Relaxed structures: P4/mbm V3B2(100) on Pnma SrH2(100)

5 cells of V3B2(100) on 3 of SrH2(100), with [01-2] along [011]; the film is strained by +0.4% and −2.5% in the plane and +0.5% along its normal. The learned potential PET-MAD placed the film on the substrate, for up to three pairs of terminations. DFT then relaxed up to 6 Å on each side of the interface, with the rest of the substrate held and the rest of the film rigid, and the same atoms of each slab alone.

The interface (40 B, 72 H, 36 Sr and 60 V atoms), relaxed in r2SCAN+rVV10:
208
Lattice="3.8313 7.2865 0 -7.6627 7.2865 0 0 0 43.2" pbc="T T F"
H -4.786 4.979 6.78
H -0.955 4.979 6.78
H -4.786 12.266 6.78
H -4.784 7.912 7.054
H -0.952 7.912 7.054
H 2.879 7.912 7.054
Sr -2.866 6.364 7.649
Sr 0.965 6.364 7.649
Sr -2.866 13.65 7.649
Sr -0.955 2.851 8.001
Sr -4.786 10.138 8.001
Sr -0.955 10.138 8.001
H -2.873 4.082 8.591
H 0.959 4.083 8.591
H -2.873 11.369 8.591
H -6.7 8.553 9.237
H -2.869 8.553 9.237
H 0.962 8.553 9.237
H -4.786 5.961 9.621
H -0.955 5.961 9.621
H 2.877 5.961 9.621
H -0.955 3.109 10.406
H -4.786 10.395 10.406
H -0.955 10.395 10.406
Sr -2.87 4.469 10.976
Sr 0.961 4.469 10.976
Sr -2.87 11.755 10.976
Sr -4.787 8.076 11.068
Sr -0.956 8.076 11.068
Sr 2.876 8.076 11.068
H -6.703 6.769 11.713
H -2.872 6.769 11.713
H 0.96 6.769 11.713
H 0.958 2.345 12.44
H -2.874 9.632 12.44
H 0.958 9.632 12.44
H -4.789 4.941 12.778
H -0.958 4.941 12.778
H -4.789 12.228 12.778
H -4.789 7.804 13.53
H -0.958 7.805 13.53
H 2.873 7.805 13.53
Sr -6.705 6.466 14.122
Sr -2.873 6.466 14.122
Sr 0.958 6.467 14.122
Sr -0.958 2.823 14.255
Sr -4.789 10.11 14.255
Sr -0.958 10.11 14.255
H -2.873 4.161 14.848
H 0.958 4.161 14.848
H -2.874 11.448 14.848
H -6.705 8.585 15.6
H -2.874 8.585 15.6
H 0.958 8.585 15.6
H -4.789 5.988 15.937
H -0.958 5.988 15.937
H 2.873 5.988 15.937
H -0.958 3.125 16.689
H -4.789 10.412 16.689
H -0.958 10.412 16.689
Sr -2.874 4.463 17.282
Sr 0.958 4.463 17.282
Sr -2.874 11.75 17.282
Sr -4.789 8.107 17.415
Sr -0.958 8.107 17.415
Sr 2.873 8.107 17.415
H -6.705 6.769 18.007
H -2.874 6.769 18.007
H 0.958 6.769 18.007
H 0.958 2.345 18.759
H -2.874 9.632 18.759
H 0.958 9.632 18.759
H -4.789 4.941 19.097
H -0.958 4.941 19.097
H -4.789 12.228 19.097
H -0.962 7.816 19.824
H 2.808 7.816 19.818
H -4.767 7.728 19.992
Sr -6.819 6.513 20.432
Sr -2.775 6.421 20.489
Sr 0.933 6.481 20.462
Sr -4.753 10.128 20.462
Sr -1.026 2.805 20.596
Sr -0.968 10.114 20.566
H 0.952 4.128 20.942
H -2.982 4.168 21.327
H -2.76 11.58 21.317
H -6.749 8.606 21.787
H -2.772 8.873 21.846
H 0.655 8.591 21.991
H -0.776 5.889 22.248
H 2.745 6.037 22.357
H -4.875 10.356 22.719
H -1.087 2.988 22.94
H -3.207 6.548 22.863
Sr 0.883 4.2 23.352
Sr -4.832 8.149 23.506
Sr -1.311 7.988 23.672
Sr -3.308 11.614 23.867
Sr -2.628 4.479 24.008
Sr 2.819 8.141 24.086
H -1.098 10.636 24.117
H -6.162 6.4 24.228
H 1.006 2.038 24.334
H 0.482 9.397 25.23
H 1.092 6.7 25.295
H -4.014 6.904 25.631
H -4.69 9.819 25.614
V -5.714 6.412 26.064
V -6.391 9.405 26.092
V -1.027 10.744 26.073
V 0.547 5.069 26.221
V -0.077 7.889 26.237
B -0.556 3.2 26.414
B -1.327 6.098 26.436
B -7.439 7.546 26.52
B -2.049 8.895 26.451
B -2.838 11.845 26.537
V -2.672 2.58 26.938
V -3.46 5.518 26.921
V -4.186 8.402 26.854
V -4.973 11.299 26.907
V 1.955 6.883 26.997
B 0.626 3.465 27.687
B -6.233 7.851 27.681
B -0.906 9.29 27.716
B -1.641 12.194 27.683
B -0.169 6.365 27.757
V -0.582 1.576 28.031
V -1.365 4.486 28.025
V -2.867 10.305 28.047
V -2.102 7.407 28.056
V -3.637 13.225 28.059
V 1.349 5.216 28.876
V -4.774 6.669 28.856
V 0.591 8.131 28.881
V -5.544 9.594 28.868
V -0.172 11.044 28.863
B -2.083 2.722 29.224
B -2.852 5.636 29.219
B 2.515 7.095 29.238
B -3.623 8.546 29.206
B -4.387 11.461 29.221
V 0.008 3.292 29.879
V -0.758 6.2 29.9
V -6.883 7.666 29.883
V -1.523 9.115 29.892
V -2.287 12.026 29.884
B -4.037 5.313 30.498
B 1.33 6.772 30.514
B -4.801 8.229 30.496
B 0.563 9.688 30.506
B -5.568 11.142 30.505
V -1.329 1.366 30.876
V -2.1 4.279 30.875
V -2.868 7.193 30.877
V -3.631 10.105 30.874
V -4.394 13.021 30.88
V 0.585 5.006 31.726
V -5.545 6.464 31.726
V -0.181 7.921 31.726
V -6.311 9.378 31.726
V -0.948 10.836 31.726
B -0.588 3.128 32.103
B -1.354 6.042 32.103
B -7.484 7.499 32.103
B -2.12 8.957 32.103
B -2.886 11.871 32.103
V -2.673 2.563 32.714
V -3.44 5.478 32.714
V 1.924 6.935 32.714
V -4.206 8.392 32.714
V -4.972 11.307 32.714
B 0.602 3.449 33.389
B -0.165 6.364 33.389
B -6.295 7.821 33.389
B -0.931 9.278 33.389
B -1.697 12.193 33.389
V -0.556 1.576 33.744
V -1.322 4.49 33.744
V -2.088 7.405 33.744
V -2.854 10.319 33.744
V -3.621 13.234 33.744
V 1.348 5.217 34.546
V -4.782 6.674 34.546
V 0.582 8.131 34.546
V -5.548 9.589 34.546
V -0.184 11.046 34.546
B -2.021 2.738 34.912
B -2.788 5.653 34.912
B 2.576 7.11 34.912
B -3.554 8.567 34.912
B -4.32 11.482 34.912
V 0.034 3.292 35.717
V -0.732 6.207 35.717
V -6.863 7.664 35.717
V -1.499 9.121 35.717
V -2.265 12.036 35.717
B -3.989 5.333 36.097
B 1.375 6.791 36.097
B -4.755 8.248 36.097
B 0.609 9.705 36.097
B -5.521 11.163 36.097
V -2.224 4.244 36.464
V -2.99 7.158 36.464
V 2.374 8.616 36.464
V -3.756 10.073 36.464
V -4.523 12.988 36.464

The strained slab of P4/mbm V3B2(100) alone (40 B and 60 V atoms), relaxed in r2SCAN+rVV10:
100
Lattice="3.8313 7.2865 0 -7.6627 7.2865 0 0 0 24" pbc="T T F"
V 0.433 4.959 6.837
V -5.697 6.416 6.837
V -0.333 7.873 6.837
V -6.463 9.33 6.837
V -1.099 10.788 6.837
B -0.567 3.136 7.195
B -1.334 6.051 7.195
B -7.464 7.508 7.195
B -2.1 8.966 7.195
B -2.866 11.88 7.195
V -3.477 5.457 7.594
V 1.887 6.915 7.594
V -4.243 8.372 7.594
V 1.121 9.829 7.594
V -5.009 11.287 7.594
B 0.612 3.452 8.403
B -0.154 6.366 8.404
B -6.284 7.823 8.404
B -0.92 9.281 8.404
B -1.687 12.195 8.404
V -0.643 1.551 8.736
V -1.409 4.466 8.736
V -2.175 7.381 8.735
V -2.941 10.295 8.736
V -3.708 13.21 8.736
V 1.303 5.2 9.562
V -4.827 6.658 9.562
V 0.537 8.115 9.562
V -5.594 9.572 9.562
V -0.23 11.03 9.562
B -2.145 2.702 9.914
B -2.911 5.616 9.914
B 2.453 7.074 9.914
B -3.678 8.531 9.914
B -4.444 11.446 9.914
V -0.048 3.271 10.575
V -0.814 6.185 10.575
V -6.944 7.643 10.575
V -1.58 9.1 10.575
V -2.346 12.014 10.575
B -4.091 5.295 11.195
B 1.273 6.753 11.195
B -4.857 8.21 11.195
B 0.507 9.667 11.195
B -5.623 11.125 11.195
V -1.381 1.346 11.571
V -2.148 4.26 11.571
V -2.914 7.175 11.571
V -3.68 10.09 11.571
V -4.447 13.004 11.571
V 0.531 4.988 12.419
V -5.599 6.445 12.419
V -0.235 7.903 12.419
V -6.365 9.36 12.419
V -1.002 10.817 12.419
B -0.641 3.109 12.796
B -1.408 6.024 12.796
B -7.538 7.481 12.796
B -2.174 8.938 12.796
B -2.94 11.853 12.796
V -3.494 5.459 13.407
V 1.87 6.917 13.407
V -4.26 8.374 13.407
V 1.104 9.831 13.407
V -5.026 11.289 13.407
B 0.548 3.431 14.082
B -0.218 6.345 14.082
B -6.349 7.803 14.082
B -0.985 9.26 14.082
B -1.751 12.175 14.082
V -0.61 1.557 14.437
V -1.376 4.472 14.437
V -2.142 7.386 14.437
V -2.908 10.301 14.437
V -3.675 13.216 14.437
V 1.294 5.198 15.239
V -4.836 6.656 15.239
V 0.528 8.113 15.239
V -5.602 9.57 15.239
V -0.238 11.028 15.239
B -2.075 2.72 15.605
B -2.841 5.634 15.605
B 2.523 7.092 15.605
B -3.608 8.549 15.605
B -4.374 11.463 15.605
V -0.02 3.274 16.41
V -0.786 6.188 16.41
V -6.916 7.646 16.41
V -1.552 9.103 16.41
V -2.319 12.017 16.41
B -4.043 5.315 16.79
B 1.321 6.772 16.79
B -4.809 8.23 16.79
B 0.555 9.687 16.79
B -5.575 11.144 16.79
V -2.277 4.225 17.157
V -3.044 7.14 17.157
V 2.32 8.597 17.157
V -3.81 10.055 17.157
V -4.576 12.969 17.157

The interface (40 B, 72 H, 36 Sr and 60 V atoms), relaxed in r2SCAN+rVV10:
208
Lattice="3.8313 7.2865 0 -7.6627 7.2865 0 0 0 43.2" pbc="T T F"
H -4.786 4.979 6.658
H -0.955 4.979 6.658
H -4.786 12.266 6.658
H -4.784 7.912 6.932
H -0.952 7.912 6.932
H 2.879 7.912 6.932
Sr -2.866 6.364 7.527
Sr 0.965 6.364 7.527
Sr -2.866 13.65 7.527
Sr -0.955 2.851 7.879
Sr -4.786 10.138 7.879
Sr -0.955 10.138 7.879
H -2.873 4.082 8.47
H 0.959 4.083 8.47
H -2.873 11.369 8.47
H -6.7 8.553 9.115
H -2.869 8.553 9.115
H 0.962 8.553 9.115
H -4.786 5.961 9.499
H -0.955 5.961 9.499
H 2.877 5.961 9.499
H -0.955 3.109 10.284
H -4.786 10.395 10.284
H -0.955 10.395 10.284
Sr -2.87 4.469 10.854
Sr 0.961 4.469 10.854
Sr -4.787 8.076 10.946
Sr -0.956 8.076 10.946
Sr 2.876 8.076 10.946
Sr -2.87 11.755 10.854
H -6.703 6.769 11.591
H -2.872 6.769 11.591
H 0.96 6.769 11.591
H 0.958 2.345 12.318
H -2.874 9.632 12.318
H 0.958 9.632 12.318
H -4.789 4.941 12.656
H -0.958 4.941 12.656
H -4.789 12.228 12.656
H -4.789 7.804 13.408
H -0.958 7.805 13.408
H 2.873 7.805 13.408
Sr -6.705 6.466 14
Sr -2.873 6.466 14
Sr 0.958 6.467 14
Sr -0.958 2.823 14.133
Sr -4.789 10.11 14.133
Sr -0.958 10.11 14.133
H -2.873 4.161 14.726
H 0.958 4.161 14.726
H -2.874 11.448 14.726
H -6.705 8.585 15.478
H -2.874 8.585 15.478
H 0.958 8.585 15.478
H -4.789 5.988 15.815
H -0.958 5.988 15.815
H 2.873 5.988 15.815
H -0.958 3.125 16.567
H -4.789 10.412 16.567
H -0.958 10.412 16.567
Sr -2.874 4.463 17.16
Sr 0.958 4.463 17.16
Sr -2.874 11.75 17.16
Sr -4.789 8.107 17.293
Sr -0.958 8.107 17.293
Sr 2.873 8.107 17.293
H -6.705 6.769 17.885
H -2.874 6.769 17.885
H 0.958 6.769 17.885
H 0.958 2.345 18.637
H -2.874 9.632 18.637
H 0.958 9.632 18.637
H -4.789 4.941 18.975
H -0.958 4.941 18.975
H -4.789 12.228 18.975
H -0.977 7.832 19.74
H 2.862 7.801 19.704
H -4.781 7.799 19.855
Sr -2.838 6.413 20.306
Sr 0.937 6.502 20.273
Sr -0.941 2.801 20.42
Sr -6.768 6.49 20.407
Sr -0.951 10.15 20.426
Sr -4.795 10.179 20.426
H 0.92 4.205 20.907
H -2.818 4.122 21.017
H -2.868 11.474 21.076
H -6.682 8.841 21.692
H -2.851 8.5 21.846
H 0.986 8.592 21.809
H 2.572 5.995 22.08
H -4.361 5.87 22.238
H -0.976 5.986 22.216
H -0.881 3.076 22.841
H -0.973 10.427 22.777
H -6.726 6.703 22.864
H -4.759 10.421 22.909
Sr 0.934 4.533 23.313
Sr -4.86 7.994 23.267
Sr -2.785 4.304 23.507
Sr -0.911 8.159 23.515
Sr -2.812 11.761 23.575
Sr 2.951 8.084 23.667
H 1.072 6.825 24.39
H 0.966 9.503 24.635
H -6.018 9.565 25.136
H -2.855 5.861 25.371
H -3.546 8.609 25.358
B -6.173 6.434 25.944
B 0.653 1.97 25.982
B -0.105 4.867 26.007
B -1.573 10.803 26.008
B -0.86 7.823 26.145
V 0.951 6.695 26.227
V -4.351 5.383 26.3
V -5.062 8.261 26.34
V 0.207 9.67 26.284
V 1.747 3.855 26.396
V -1.76 5.999 26.919
V -2.514 8.971 26.928
V -0.142 0.206 27.035
V -0.931 3.072 27.018
V -3.207 11.933 27.059
B 1.717 8.498 27.437
B -2.874 4.123 27.453
B 2.489 5.634 27.464
B -3.632 7.086 27.503
B -4.391 10.031 27.494
V 0.438 5.051 28.1
V -5.688 6.532 28.091
V -0.313 7.977 28.137
V -6.451 9.444 28.095
V -1.094 10.905 28.11
B -1.648 4.49 28.647
B -0.886 1.567 28.664
B -2.399 7.416 28.659
B -3.165 10.334 28.674
B -3.952 13.247 28.689
V -3.575 5.528 29.097
V 1.782 6.986 29.103
V -4.332 8.45 29.114
V 1.018 9.899 29.098
V -5.1 11.375 29.126
V -0.156 3.338 29.909
V -0.925 6.248 29.897
V -7.044 7.719 29.913
V -1.691 9.171 29.902
V -2.45 12.094 29.916
B 1.03 5.223 30.309
B -5.093 6.682 30.308
B 0.269 8.136 30.314
B -5.86 9.597 30.311
B -0.497 11.052 30.308
V -1.467 1.418 30.932
V -2.236 4.332 30.93
V -3.004 7.249 30.935
V -3.768 10.167 30.939
V -4.534 13.082 30.937
B 0.608 1.988 31.573
B -0.158 4.903 31.573
B -6.289 6.36 31.573
B -0.925 7.818 31.573
B -1.691 10.732 31.573
V 1.787 3.867 31.945
V -4.343 5.324 31.945
V 1.021 6.782 31.945
V -5.109 8.239 31.945
V 0.255 9.696 31.945
V -0.129 0.223 32.772
V -0.895 3.138 32.772
V -1.662 6.053 32.772
V -2.428 8.967 32.772
V -3.194 11.882 32.772
B -2.831 4.177 33.159
B 2.533 5.634 33.159
B -3.598 7.092 33.159
B 1.766 8.549 33.159
B -4.364 10.006 33.159
V 0.436 5.061 33.776
V -5.694 6.518 33.776
V -0.33 7.976 33.776
V -6.46 9.433 33.776
V -1.096 10.89 33.776
B -0.849 1.59 34.46
B -1.616 4.505 34.46
B -2.382 7.419 34.46
B -3.148 10.334 34.46
B -3.914 13.248 34.46
V -3.544 5.543 34.828
V 1.82 7.001 34.828
V -4.31 8.458 34.828
V 1.054 9.915 34.828
V -5.076 11.373 34.828
V -0.103 3.357 35.605
V -0.869 6.271 35.605
V -7 7.728 35.605
V -1.636 9.186 35.605
V -2.402 12.1 35.605
B 1.026 5.222 35.884
B -5.104 6.679 35.884
B 0.26 8.136 35.884
B -5.87 9.594 35.884
B -0.507 11.051 35.884
V -2.389 4.293 36.576
V 2.975 5.751 36.576
V -3.155 7.208 36.576
V 2.209 8.665 36.576
V -3.921 10.123 36.576

The strained slab of P4/mbm V3B2(100) alone (40 B and 60 V atoms), relaxed in r2SCAN+rVV10:
100
Lattice="3.8313 7.2865 0 -7.6627 7.2865 0 0 0 24" pbc="T T F"
B 0.667 2.024 6.722
B -0.1 4.939 6.722
B -6.23 6.396 6.722
B -0.866 7.854 6.722
B -1.632 10.768 6.722
V 1.699 3.862 6.978
V -4.431 5.319 6.978
V 0.933 6.776 6.978
V -5.197 8.234 6.978
V 0.167 9.691 6.978
V -0.148 0.235 7.683
V -0.914 3.15 7.683
V -1.68 6.064 7.683
V -2.447 8.979 7.683
V -3.213 11.893 7.683
B -2.866 4.185 8.102
B 2.498 5.642 8.102
B -3.632 7.099 8.102
B 1.732 8.557 8.102
B -4.399 10.014 8.102
V 0.454 5.086 8.784
V -5.676 6.544 8.784
V -0.312 8.001 8.784
V -6.442 9.458 8.784
V -1.079 10.916 8.784
B -0.875 1.602 9.333
B -1.641 4.516 9.333
B -2.408 7.431 9.333
B -3.174 10.346 9.333
B -3.94 13.26 9.333
V -3.564 5.558 9.77
V 1.8 7.015 9.77
V -4.33 8.472 9.77
V 1.034 9.93 9.77
V -5.096 11.387 9.77
V -0.148 3.364 10.581
V -0.914 6.278 10.581
V -7.045 7.736 10.581
V -1.681 9.193 10.581
V -2.447 12.108 10.581
B 1.047 5.247 10.98
B -5.083 6.704 10.98
B 0.281 8.161 10.98
B -5.849 9.619 10.98
B -0.485 11.076 10.98
V -1.459 1.443 11.605
V -2.225 4.358 11.605
V -2.992 7.272 11.605
V -3.758 10.187 11.605
V -4.524 13.101 11.605
B 0.617 2.011 12.243
B -0.149 4.925 12.243
B -6.279 6.383 12.243
B -0.916 7.84 12.243
B -1.682 10.755 12.243
V 1.797 3.889 12.615
V -4.334 5.347 12.615
V 1.03 6.804 12.615
V -5.1 8.261 12.615
V 0.264 9.719 12.615
V -0.12 0.246 13.442
V -0.886 3.16 13.442
V -1.653 6.075 13.442
V -2.419 8.989 13.442
V -3.185 11.904 13.442
B -2.822 4.199 13.829
B 2.542 5.657 13.829
B -3.588 7.114 13.829
B 1.775 8.571 13.829
B -4.355 10.028 13.829
V 0.446 5.083 14.446
V -5.685 6.54 14.446
V -0.321 7.998 14.446
V -6.451 9.455 14.446
V -1.087 10.912 14.446
B -0.84 1.612 15.129
B -1.607 4.527 15.129
B -2.373 7.441 15.129
B -3.139 10.356 15.129
B -3.905 13.271 15.129
V -2.768 2.651 15.498
V -3.534 5.566 15.498
V 1.83 7.023 15.498
V -4.301 8.48 15.498
V -5.067 11.395 15.498
V -0.094 3.379 16.275
V -0.86 6.293 16.275
V -6.99 7.751 16.275
V -1.627 9.208 16.275
V -2.393 12.123 16.275
B 1.035 5.244 16.554
B -5.095 6.701 16.554
B 0.269 8.159 16.554
B -5.861 9.616 16.554
B -0.498 11.073 16.554
V -2.379 4.316 17.246
V 2.985 5.773 17.246
V -3.146 7.23 17.246
V 2.218 8.688 17.246
V -3.912 10.145 17.246

The interface (40 B, 72 H, 36 Sr and 60 V atoms), relaxed in r2SCAN+rVV10:
208
Lattice="3.8313 7.2865 0 -7.6627 7.2865 0 0 0 43.2" pbc="T T F"
H -4.786 4.979 6.689
H -0.955 4.979 6.689
H -4.786 12.266 6.689
H -4.784 7.912 6.963
H -0.952 7.912 6.963
H 2.879 7.912 6.963
Sr -2.866 6.364 7.558
Sr 0.965 6.364 7.558
Sr -2.866 13.65 7.558
Sr -0.955 2.851 7.91
Sr -4.786 10.138 7.91
Sr -0.955 10.138 7.91
H -2.873 4.082 8.5
H 0.959 4.083 8.5
H -2.873 11.369 8.5
H -6.7 8.553 9.146
H -2.869 8.553 9.146
H 0.962 8.553 9.146
H -4.786 5.961 9.53
H -0.955 5.961 9.53
H 2.877 5.961 9.53
H -0.955 3.109 10.315
H -4.786 10.395 10.315
H -0.955 10.395 10.315
Sr -2.87 4.469 10.885
Sr 0.961 4.469 10.885
Sr -2.87 11.755 10.885
Sr -4.787 8.076 10.977
Sr -0.956 8.076 10.977
Sr 2.876 8.076 10.977
H -6.703 6.769 11.622
H -2.872 6.769 11.622
H 0.96 6.769 11.622
H 0.958 2.345 12.349
H -2.874 9.632 12.349
H 0.958 9.632 12.349
H -4.789 4.941 12.687
H -0.958 4.941 12.687
H -4.789 12.228 12.687
H -4.789 7.804 13.439
H -0.958 7.805 13.439
H 2.873 7.805 13.439
Sr -6.705 6.466 14.031
Sr -2.873 6.466 14.031
Sr 0.958 6.467 14.031
Sr -0.958 2.823 14.164
Sr -4.789 10.11 14.164
Sr -0.958 10.11 14.164
H -2.873 4.161 14.757
H 0.958 4.161 14.757
H -2.874 11.448 14.757
H -6.705 8.585 15.509
H -2.874 8.585 15.509
H 0.958 8.585 15.509
H -4.789 5.988 15.846
H -0.958 5.988 15.846
H 2.873 5.988 15.846
H -0.958 3.125 16.598
H -4.789 10.412 16.598
H -0.958 10.412 16.598
Sr -2.874 4.463 17.191
Sr 0.958 4.463 17.191
Sr -2.874 11.75 17.191
Sr -4.789 8.107 17.324
Sr -0.958 8.107 17.324
Sr 2.873 8.107 17.324
H -6.705 6.769 17.916
H -2.874 6.769 17.916
H 0.958 6.769 17.916
H 0.958 2.345 18.668
H -2.874 9.632 18.668
H 0.958 9.632 18.668
H -4.789 4.941 19.006
H -0.958 4.941 19.006
H -4.789 12.228 19.006
H -4.804 7.844 19.723
H -0.979 7.781 19.782
H 2.909 7.823 19.941
Sr -6.636 6.397 20.301
Sr -0.927 2.926 20.417
Sr -2.925 6.515 20.366
Sr 0.929 6.432 20.492
Sr -4.78 10.123 20.5
Sr -0.961 10.071 20.457
H -2.919 4.19 20.893
H -2.833 11.385 21.108
H 1.024 4.142 21.238
H 0.978 8.923 21.671
H -6.498 8.509 21.915
H -3.143 8.625 21.956
H -4.42 13.153 21.971
H -1.349 5.974 22.208
H -4.843 5.963 22.328
H -0.78 3.104 22.824
H -1.027 10.295 22.901
H 0.911 6.68 22.95
Sr 2.812 7.994 23.115
Sr -2.847 4.183 23.267
Sr -2.759 11.804 23.589
Sr -4.954 8.021 23.826
Sr -0.821 8.035 23.824
Sr 0.872 4.526 24.023
H -4.725 10.455 24.135
H 2.935 5.937 24.318
H 1.199 9.305 24.32
H -2.938 6.582 24.634
H -2.833 9.386 25.236
H -0.749 0.842 25.56
V -2.045 2.135 26.025
V -4.209 10.508 26.012
V -2.756 5.294 26.065
V 2.986 6.311 26.051
V -3.084 7.754 26.115
B 1.496 2.95 26.726
B 0.802 5.844 26.739
B -5.291 7.282 26.718
B -0.716 11.602 26.707
B -0.028 8.714 26.808
V 0.34 1.027 27.038
V -0.462 3.975 27.085
V -1.957 9.767 27.096
V -2.694 12.667 27.058
V -1.158 6.861 27.194
V 2.284 4.678 27.831
V -3.082 3.215 27.922
V -3.842 6.129 27.948
V 1.528 7.59 27.887
V -4.63 9.042 27.894
B -1.156 2.19 28.225
B -3.465 10.915 28.228
B -4.202 13.836 28.245
B -1.932 5.081 28.264
B -2.69 8.027 28.302
V 0.901 2.749 28.882
V 0.148 5.648 28.904
V -5.983 7.118 28.875
V -0.613 8.575 28.94
V -1.393 11.471 28.89
B 2.254 6.226 29.524
B 1.488 9.14 29.54
B -4.656 10.603 29.529
B -3.119 4.766 29.561
B -3.889 7.694 29.565
V -0.402 0.824 29.909
V -1.171 3.736 29.929
V -1.941 6.652 29.946
V -2.707 9.576 29.929
V -3.468 12.48 29.904
V 1.514 4.468 30.745
V 0.75 7.378 30.748
V -5.386 8.844 30.747
V -4.619 5.926 30.753
V -0.016 10.294 30.756
B 0.336 2.586 31.117
B -0.428 5.498 31.125
B -6.56 6.958 31.115
B -1.197 8.418 31.133
B -1.962 11.334 31.121
V -1.747 2.021 31.763
V -2.514 4.936 31.763
V 2.85 6.393 31.763
V -3.28 7.851 31.763
V -4.046 10.765 31.763
B 0.767 5.823 32.392
B -5.363 7.28 32.392
B 0 8.738 32.392
B -6.13 10.195 32.392
B -0.766 11.652 32.392
V 0.346 1.028 32.773
V -0.42 3.942 32.773
V -1.187 6.857 32.773
V -1.953 9.771 32.773
V -2.719 12.686 32.773
V -3.081 3.219 33.585
V 2.282 4.676 33.585
V -3.848 6.134 33.585
V 1.516 7.591 33.585
V -4.614 9.048 33.585
B -1.147 2.181 34.024
B -1.913 5.095 34.024
B -2.68 8.01 34.024
B -3.446 10.925 34.024
B -4.212 13.839 34.024
V 0.932 2.748 34.57
V 0.166 5.662 34.57
V -5.964 7.12 34.57
V -0.6 8.577 34.57
V -1.367 11.492 34.57
B -3.151 4.761 35.256
B 2.213 6.219 35.256
B -3.917 7.676 35.256
B 1.447 9.133 35.256
B -4.683 10.591 35.256
V -0.441 0.812 35.677
V -1.207 3.727 35.677
V -1.973 6.641 35.677
V -2.739 9.556 35.677
V -3.506 12.471 35.677
V 1.43 4.436 36.399
V -4.7 5.893 36.399
V 0.663 7.35 36.399
V -5.467 8.808 36.399
V -0.103 10.265 36.399
B 0.403 2.603 36.617
B -0.364 5.517 36.617
B -6.494 6.974 36.617
B -1.13 8.432 36.617
B -1.896 11.346 36.617

The strained slab of P4/mbm V3B2(100) alone (40 B and 60 V atoms), relaxed in r2SCAN+rVV10:
100
Lattice="3.8313 7.2865 0 -7.6627 7.2865 0 0 0 24" pbc="T T F"
V -1.782 2.083 6.737
V -2.548 4.998 6.737
V 2.816 6.455 6.737
V -3.315 7.912 6.737
V -4.081 10.827 6.737
B -4.54 4.427 7.423
B 0.824 5.884 7.423
B -5.306 7.341 7.423
B 0.058 8.799 7.423
B -6.072 10.256 7.423
V 0.432 1.098 7.689
V -0.334 4.012 7.689
V -1.1 6.927 7.689
V -1.867 9.842 7.689
V -2.633 12.756 7.689
V -3.01 3.288 8.506
V 2.354 4.745 8.506
V -3.776 6.203 8.506
V 1.588 7.66 8.506
V -4.542 9.117 8.506
B -1.078 2.25 8.871
B -1.844 5.165 8.871
B -2.61 8.079 8.871
B -3.376 10.994 8.871
B -4.143 13.908 8.871
V 0.976 2.808 9.543
V 0.209 5.723 9.543
V -5.921 7.18 9.543
V -0.557 8.638 9.543
V -1.323 11.552 9.543
B -3.045 4.84 10.173
B 2.319 6.297 10.173
B -3.811 7.755 10.173
B 1.553 9.212 10.173
B -4.577 10.669 10.173
V -0.341 0.891 10.543
V -1.107 3.805 10.543
V -1.873 6.72 10.543
V -2.639 9.635 10.543
V -3.405 12.549 10.543
V 1.583 4.534 11.378
V -4.547 5.991 11.378
V 0.817 7.448 11.378
V -5.314 8.905 11.378
V 0.05 10.363 11.378
B 0.4 2.653 11.753
B -0.366 5.568 11.753
B -6.496 7.025 11.753
B -1.132 8.482 11.753
B -1.899 11.397 11.753
V -1.682 2.087 12.392
V -2.448 5.002 12.392
V 2.916 6.459 12.392
V -3.214 7.916 12.392
V -3.981 10.831 12.392
B -4.531 4.431 13.021
B 0.832 5.889 13.021
B -5.298 7.346 13.021
B 0.066 8.803 13.021
B -6.064 10.261 13.021
V 0.412 1.093 13.402
V -0.355 4.008 13.402
V -1.121 6.922 13.402
V -1.887 9.837 13.402
V -2.654 12.752 13.402
V -3.016 3.285 14.214
V 2.348 4.742 14.214
V -3.782 6.199 14.214
V 1.582 7.657 14.214
V -4.548 9.114 14.214
B -1.082 2.247 14.653
B -1.848 5.161 14.653
B -2.614 8.076 14.653
B -3.38 10.99 14.653
B -4.147 13.905 14.653
V 0.998 2.813 15.199
V 0.231 5.728 15.199
V -5.899 7.185 15.199
V -0.535 8.643 15.199
V -1.301 11.557 15.199
B -3.085 4.827 15.886
B 2.279 6.284 15.886
B -3.851 7.742 15.886
B 1.513 9.199 15.886
B -4.617 10.656 15.886
V -0.375 0.878 16.306
V -1.141 3.793 16.306
V -1.907 6.707 16.306
V -2.674 9.622 16.306
V -3.44 12.536 16.306
V 1.495 4.501 17.029
V -4.635 5.959 17.029
V 0.729 7.416 17.029
V -5.401 8.873 17.029
V -0.037 10.331 17.029
B 0.468 2.668 17.246
B -0.298 5.583 17.246
B -6.428 7.04 17.246
B -1.064 8.497 17.246
B -1.831 11.412 17.246
